Relaxed surfaces of WZn2Ni9 (I4/mmm)

Miller indices refer to the conventional cell with roughly a = 3.6 Å, c = 21.2 Å. A slab's termination, or an adsorbate's site, needn't be the most stable one. Unless it was free, the lattice is the bulk crystal's, which may come from another functional.

A (001) slab (18 Ni, 2 W and 4 Zn atoms, net moment 0.8 μB), relaxed in r2SCAN with the first 12 atoms held:
24
Lattice="3.5724 0 0 0 3.5724 0 0 0 34.165" pbc="T T F"
Zn 0 0 12.646
Ni 1.786 1.786 12.743
Ni 1.786 0 14.425
Ni 0 1.786 14.425
Ni 0 0 16.106
Zn 1.786 1.786 16.203
Ni 1.786 0 17.962
Ni 0 1.786 17.962
W 0 0 19.72
Ni 1.786 1.786 19.72
Ni 1.786 0 21.479
Ni 0 1.786 21.479
Ni 1.786 0 7.437
Ni 0 1.786 7.437
Ni 0 0 9.112
W 1.786 1.786 9.139
Ni 1.786 0 10.892
Ni 0 1.786 10.892
Zn 1.786 1.786 23.242
Ni 0 0 23.324
Ni 1.786 0 25.02
Ni 0 1.786 25.02
Ni 1.786 1.786 26.619
Zn 0 0 26.805

A (100) slab (54 Ni, 6 W and 12 Zn atoms), relaxed in r2SCAN:
72
Lattice="3.5724 0 0 0 21.1835 0 0 0 23.6711" pbc="T T F"
Ni 1.786 -0.001 7.306
Zn 1.786 3.651 7.333
Zn 1.786 17.532 7.333
Ni 0 1.851 7.404
Ni 1.786 7.125 7.43
Ni 1.786 14.058 7.431
Ni 0 19.331 7.405
Ni 0 5.468 7.485
Ni 0 8.886 7.496
W 1.786 10.591 7.495
Ni 0 12.297 7.498
Ni 0 15.715 7.487
W 0 0 8.948
Ni 1.786 1.808 9.058
Ni 0 3.653 9.075
Ni 1.786 5.39 9.131
Ni 1.786 15.793 9.132
Ni 0 17.53 9.075
Ni 1.786 19.374 9.059
Ni 0 10.591 9.241
Zn 0 7.149 9.268
Ni 1.786 8.895 9.261
Ni 1.786 12.287 9.261
Zn 0 14.033 9.268
Ni 1.786 0 10.816
Ni 0 1.767 10.817
Ni 0 19.416 10.817
Zn 1.786 3.543 10.87
Ni 0 5.308 10.944
Ni 0 15.876 10.944
Zn 1.786 17.64 10.871
Ni 1.786 7.004 11.017
Ni 1.786 14.179 11.017
Ni 0 8.849 11.063
W 1.786 10.591 11.115
Ni 0 12.333 11.063
W 0 0 12.556
Ni 1.786 1.742 12.608
Ni 1.786 19.442 12.608
Ni 0 3.587 12.654
Ni 1.786 5.284 12.727
Ni 1.786 15.9 12.727
Ni 0 17.597 12.654
Zn 0 7.049 12.801
Zn 0 14.135 12.8
Ni 1.786 8.824 12.855
Ni 0 10.591 12.855
Ni 1.786 12.359 12.854
Ni 1.786 0.001 14.43
Ni 0 1.697 14.41
Zn 1.786 3.442 14.403
Zn 1.786 17.742 14.403
Ni 0 19.488 14.41
Ni 0 5.202 14.54
Ni 0 15.982 14.54
Ni 1.786 6.938 14.596
Ni 0 8.784 14.613
Ni 0 12.401 14.613
Ni 1.786 14.246 14.596
W 1.786 10.592 14.723
W 0 0 16.177
Ni 1.786 1.706 16.175
Ni 0 3.467 16.241
Ni 1.786 5.123 16.186
Ni 1.786 16.06 16.185
Ni 0 17.717 16.24
Ni 1.786 19.478 16.173
Zn 0 6.941 16.338
Ni 1.786 8.741 16.267
Ni 1.786 12.444 16.266
Zn 0 14.243 16.338
Ni 0 10.593 16.365
